Relaxed point defects in Mg2HgTe3 (Pnnm)

Each is one defect in a periodic cell, named by the atoms that it adds and removes. Nearby atoms may have rearranged, and its site needn't be the most stable one. Unless it was free, the lattice is the bulk crystal's, which may come from another functional.

Li in place of one Mg atom (Hg16LiMg31Te48, charge +1), loosely relaxed in r2SCAN+rVV10:
96
Lattice="0 7.4804 -9.2363 0 7.4804 9.2363 23.7959 0 0" pbc="T T T"
Te 2.376 8.842 -7.394
Mg 5.227 8.461 -7.051
Te 5.354 5.708 -6.864
Mg 18.504 6.277 -6.903
Te 18.394 9.064 -6.908
Mg 1.323 8.404 -4.762
Te 6.433 9.569 -4.758
Hg 9.175 8.663 -4.66
Mg 6.696 4.862 -4.599
Te 17.267 5.334 -4.587
Te 9.279 5.83 -4.616
Hg 14.585 6.275 -4.609
Te 14.573 9.109 -4.604
Te 22.432 9.118 -4.635
Mg 17.199 10.042 -4.588
Te 1.213 5.638 -4.517
Mg 22.247 6.314 -4.539
Hg 3.06 12.192 -2.804
Hg 2.974 4.62 -2.566
Te 2.609 9.467 -2.478
Mg 5.296 8.655 -2.389
Te 10.508 9.6 -2.352
Te 2.598 1.912 -2.271
Te 10.538 2.115 -2.324
Mg 13.323 2.526 -2.305
Mg 10.502 4.933 -2.298
Te 13.264 5.336 -2.291
Te 5.427 5.869 -2.318
Mg 18.441 6.335 -2.266
Te 18.485 9.123 -2.292
Mg 13.303 9.995 -2.314
Hg 21.169 10.082 -2.285
Mg 10.482 12.415 -2.3
Te 13.249 12.808 -2.29
Hg 20.958 2.592 -2.2
Te 21.064 5.433 -2.222
Te 21.305 12.931 -2.084
Te 1.324 5.786 -0.197
Li 1.144 2.941 -0.142
Mg 1.357 8.646 -0.106
Te 6.548 9.548 -0.078
Hg 9.226 1.177 -0.018
Te 14.549 1.633 0.007
Te 22.485 1.843 -0.003
Te 6.504 2.081 -0.025
Mg 17.179 2.542 0.011
Mg 6.594 4.861 0.003
Te 17.248 5.33 0.039
Te 9.217 5.783 0.015
Hg 14.57 6.275 0.032
Hg 9.274 8.613 -0.026
Te 14.564 9.109 -0.009
Mg 17.199 10.025 0.01
Te 17.259 12.806 0.036
Te 9.213 13.298 0.001
Hg 14.587 13.764 0.008
Mg 22.31 6.31 0.092
Te 22.443 9.108 0.051
Mg 6.621 12.311 0.067
Mg 22.587 14.061 0.185
Te 1.712 14 0.351
Hg 2.564 5.702 2.249
Te 2.648 9.469 2.22
Te 10.539 2.109 2.294
Mg 13.329 2.517 2.326
Hg 21.033 2.538 2.266
Mg 10.523 4.918 2.304
Te 5.344 5.861 2.314
Mg 18.469 6.302 2.349
Mg 5.351 8.684 2.269
Te 18.459 9.094 2.316
Te 10.536 9.604 2.285
Mg 13.323 9.997 2.299
Mg 10.504 12.425 2.297
Te 13.27 12.807 2.318
Te 21.179 12.928 2.304
Te 13.282 5.329 2.357
Te 21.106 5.404 2.407
Hg 21.118 10.087 2.374
Hg 2.604 12.277 2.393
Mg 6.643 4.865 4.597
Te 9.247 5.792 4.601
Hg 9.272 8.624 4.599
Mg 1.357 8.752 4.603
Te 14.557 9.118 4.616
Te 6.567 9.568 4.599
Mg 17.189 10.029 4.615
Te 17.303 5.344 4.694
Te 1.246 5.869 4.667
Hg 14.617 6.289 4.671
Mg 22.215 6.387 4.721
Te 22.403 9.171 4.699
Te 5.475 5.868 6.943
Mg 5.261 8.686 6.879
Te 18.374 9.028 6.932
Mg 18.598 6.243 7.015

Li in place of one Mg atom (Hg16LiMg31Te48, atomic moments summing to 0.6 μB), relaxed in r2SCAN+rVV10:
96
Lattice="0 7.4804 -9.2363 0 7.4804 9.2363 23.7959 0 0" pbc="T T T"
Te 5.358 5.875 -6.917
Mg 18.521 6.25 -6.934
Mg 5.261 8.67 -6.95
Te 18.427 9.039 -6.927
Te 22.438 9.101 -4.662
Mg 6.583 4.926 -4.604
Te 17.262 5.316 -4.623
Te 9.224 5.814 -4.616
Te 1.371 5.884 -4.595
Hg 14.58 6.274 -4.625
Mg 22.385 6.279 -4.617
Hg 9.198 8.649 -4.63
Mg 1.419 8.73 -4.637
Te 14.571 9.11 -4.614
Te 6.519 9.617 -4.641
Mg 17.214 10.002 -4.608
Hg 2.714 4.754 -2.383
Te 10.542 2.108 -2.316
Mg 13.319 2.513 -2.32
Mg 10.477 4.92 -2.309
Te 13.254 5.326 -2.314
Te 21.133 5.372 -2.315
Te 5.317 5.894 -2.309
Mg 18.498 6.272 -2.308
Mg 5.28 8.7 -2.319
Te 18.478 9.064 -2.307
Te 2.635 9.614 -2.296
Te 10.534 9.596 -2.324
Mg 13.313 9.997 -2.309
Hg 21.165 10.029 -2.333
Mg 10.465 12.411 -2.313
Hg 2.634 12.466 -2.281
Te 13.245 12.81 -2.31
Te 21.178 12.877 -2.274
Te 2.59 1.951 -2.223
Hg 21.086 2.512 -2.207
Hg 9.198 1.178 -0.004
Te 14.558 1.627 -0.003
Te 22.547 1.68 0
Te 6.53 2.154 -0.007
Mg 17.196 2.52 0
Li 1.21 2.822 -0.017
Mg 6.574 4.944 -0.003
Te 17.26 5.312 0.003
Te 1.381 5.785 0.001
Te 9.219 5.818 -0.004
Hg 14.58 6.266 -0.001
Mg 22.386 6.253 0
Mg 1.416 8.633 -0.011
Hg 9.222 8.654 -0.008
Te 14.576 9.104 -0.006
Te 22.464 9.072 -0.002
Te 6.539 9.612 -0.004
Mg 17.218 9.999 -0.002
Mg 6.573 12.411 -0.005
Te 17.257 12.789 0
Te 9.214 13.3 -0.003
Te 1.47 13.581 0.001
Hg 14.578 13.752 0.001
Mg 22.472 13.834 -0.001
Te 2.585 1.937 2.195
Hg 21.086 2.516 2.21
Te 10.542 2.111 2.306
Mg 13.319 2.515 2.312
Mg 10.478 4.923 2.302
Te 13.255 5.327 2.312
Te 21.131 5.374 2.315
Te 5.313 5.885 2.303
Mg 18.498 6.279 2.311
Mg 5.278 8.691 2.307
Te 18.481 9.069 2.304
Te 2.637 9.612 2.274
Te 10.539 9.595 2.307
Mg 13.318 9.992 2.302
Hg 21.171 10.028 2.331
Mg 10.468 12.408 2.304
Hg 2.647 12.46 2.275
Te 13.247 12.806 2.309
Te 21.182 12.875 2.274
Hg 2.715 4.732 2.383
Mg 6.582 4.931 4.601
Te 17.266 5.312 4.623
Te 9.222 5.818 4.607
Te 1.372 5.888 4.586
Hg 14.586 6.268 4.626
Mg 22.386 6.275 4.618
Mg 1.418 8.737 4.617
Hg 9.203 8.654 4.615
Te 14.575 9.106 4.609
Te 6.522 9.613 4.624
Mg 17.214 10.008 4.603
Te 22.437 9.096 4.661
Te 5.353 5.876 6.912
Mg 18.516 6.255 6.935
Mg 5.261 8.672 6.935
Te 18.424 9.044 6.922

Li in place of one Mg atom (Hg32LiMg63Te96, charge -1), relaxed in r2SCAN+rVV10:
192
Lattice="0 14.9608 -9.2363 0 14.9608 9.2363 23.7959 0 0" pbc="T T T"
Hg 2.593 12.393 -6.986
Te 2.653 16.975 -6.95
Hg 21.169 17.499 -7.007
Mg 10.442 12.396 -6.931
Te 13.213 12.856 -6.93
Te 21.115 12.903 -6.936
Te 5.308 13.351 -6.92
Mg 18.476 13.781 -6.932
Mg 5.275 16.148 -6.919
Te 18.455 16.563 -6.922
Te 10.574 17.061 -6.934
Mg 13.335 17.524 -6.929
Mg 1.444 8.646 -4.617
Hg 9.231 8.651 -4.617
Te 14.581 9.147 -4.618
Te 22.468 9.109 -4.623
Te 6.56 9.62 -4.614
Mg 17.226 10.03 -4.62
Mg 6.553 12.413 -4.627
Te 17.231 12.818 -4.624
Te 1.324 13.331 -4.627
Te 9.202 13.292 -4.618
Hg 14.555 13.788 -4.623
Mg 22.361 13.799 -4.62
Hg 9.229 16.136 -4.623
Mg 1.46 16.151 -4.628
Te 14.581 16.628 -4.619
Te 22.472 16.605 -4.64
Te 6.561 17.1 -4.621
Mg 17.227 17.508 -4.62
Mg 6.554 19.89 -4.629
Te 17.23 20.3 -4.623
Te 1.324 20.808 -4.637
Te 9.204 20.771 -4.619
Hg 14.554 21.265 -4.624
Mg 22.356 21.256 -4.62
Hg 2.639 4.789 -2.305
Mg 10.443 4.908 -2.307
Te 13.211 5.374 -2.308
Te 21.107 5.403 -2.312
Te 5.311 5.874 -2.309
Mg 18.479 6.292 -2.307
Mg 5.319 8.651 -2.31
Te 18.462 9.082 -2.31
Te 2.686 9.558 -2.311
Te 10.572 9.583 -2.306
Mg 13.335 10.045 -2.309
Hg 21.152 10.048 -2.309
Hg 2.638 12.397 -2.325
Mg 10.447 12.391 -2.312
Te 13.216 12.854 -2.313
Te 21.106 12.889 -2.312
Te 5.33 13.36 -2.306
Mg 18.468 13.772 -2.312
Mg 5.324 16.149 -2.311
Te 18.462 16.56 -2.309
Te 2.687 17.037 -2.299
Te 10.576 17.063 -2.312
Mg 13.338 17.526 -2.309
Hg 21.158 17.518 -2.331
Hg 2.635 19.877 -2.323
Mg 10.449 19.872 -2.312
Te 13.217 20.336 -2.312
Te 21.101 20.363 -2.308
Te 5.327 20.838 -2.31
Mg 18.467 21.253 -2.312
Mg 5.32 23.628 -2.309
Te 18.465 24.043 -2.31
Te 2.685 24.507 -2.315
Te 10.571 24.547 -2.31
Mg 13.335 25.008 -2.31
Hg 21.151 25.03 -2.309
Li 1.468 1.203 0.001
Hg 9.201 1.178 0
Te 14.584 1.668 -0.001
Te 22.55 1.662 -0.005
Te 6.535 2.132 0
Mg 17.234 2.542 -0.002
Mg 6.539 4.922 0.001
Te 17.23 5.336 -0.001
Te 9.192 5.803 0
Te 1.351 5.858 -0.001
Hg 14.556 6.302 0
Mg 22.384 6.281 -0.002
Mg 1.452 8.648 0
Hg 9.227 8.642 0
Te 14.581 9.145 0
Te 22.474 9.104 -0.002
Te 6.554 9.615 0
Mg 17.225 10.028 -0.001
Mg 6.563 12.405 0
Te 17.228 12.819 -0.001
Te 1.321 13.326 0
Te 9.209 13.291 0
Hg 14.549 13.785 -0.001
Mg 22.353 13.785 -0.001
Mg 1.441 16.134 0
Hg 9.239 16.134 0
Te 14.584 16.627 0
Te 22.468 16.594 -0.003
Te 6.565 17.102 0
Mg 17.228 17.508 -0.001
Mg 6.562 19.892 0
Te 17.228 20.3 -0.001
Te 1.321 20.808 0
Te 9.209 20.774 -0.001
Hg 14.551 21.267 -0.001
Mg 22.351 21.262 -0.001
Mg 1.444 23.619 0
Hg 9.227 23.618 0
Te 14.582 24.109 0
Te 22.468 24.068 -0.001
Te 6.557 24.591 0
Mg 17.227 24.991 -0.001
Mg 6.538 27.39 -0.001
Te 17.23 27.779 -0.001
Te 9.195 28.254 0
Te 1.336 28.364 0
Hg 14.555 28.751 -0.001
Mg 22.388 28.793 -0.002
Hg 2.635 4.788 2.304
Mg 10.443 4.908 2.306
Te 13.212 5.373 2.307
Te 21.109 5.401 2.309
Te 5.307 5.873 2.309
Mg 18.481 6.29 2.304
Mg 5.318 8.65 2.31
Te 18.463 9.081 2.308
Te 2.686 9.559 2.311
Te 10.571 9.583 2.306
Mg 13.335 10.045 2.308
Hg 21.153 10.047 2.305
Hg 2.638 12.398 2.324
Mg 10.447 12.392 2.312
Te 13.215 12.854 2.312
Te 21.106 12.888 2.31
Te 5.33 13.36 2.306
Mg 18.468 13.774 2.31
Mg 5.324 16.149 2.312
Te 18.463 16.561 2.307
Te 2.687 17.037 2.3
Te 10.576 17.063 2.312
Mg 13.338 17.526 2.309
Hg 21.159 17.519 2.325
Hg 2.635 19.877 2.323
Mg 10.449 19.871 2.31
Te 13.217 20.336 2.31
Te 21.102 20.364 2.306
Te 5.327 20.838 2.31
Mg 18.468 21.254 2.31
Mg 5.32 23.628 2.309
Te 18.466 24.043 2.308
Te 2.685 24.508 2.314
Te 10.571 24.547 2.309
Mg 13.335 25.008 2.309
Hg 21.152 25.031 2.306
Mg 1.443 8.645 4.617
Hg 9.23 8.651 4.617
Te 14.582 9.147 4.617
Te 22.467 9.108 4.621
Te 6.559 9.62 4.614
Mg 17.226 10.029 4.617
Mg 6.552 12.413 4.627
Te 17.23 12.819 4.62
Te 1.324 13.332 4.627
Te 9.201 13.292 4.617
Hg 14.554 13.788 4.622
Mg 22.361 13.799 4.617
Hg 9.228 16.136 4.623
Mg 1.459 16.152 4.629
Te 14.58 16.628 4.618
Te 22.472 16.605 4.636
Te 6.561 17.1 4.622
Mg 17.225 17.509 4.617
Mg 6.555 19.89 4.629
Te 17.229 20.301 4.62
Te 1.324 20.808 4.638
Te 9.205 20.771 4.617
Hg 14.553 21.266 4.622
Mg 22.357 21.257 4.618
Mg 10.441 12.396 6.93
Te 13.212 12.856 6.929
Te 21.114 12.901 6.932
Te 5.307 13.351 6.919
Mg 18.475 13.781 6.929
Mg 5.275 16.147 6.919
Te 18.454 16.563 6.918
Te 10.573 17.062 6.934
Mg 13.335 17.524 6.929
Hg 2.592 12.392 6.985
Te 2.652 16.976 6.951
Hg 21.166 17.503 6.998
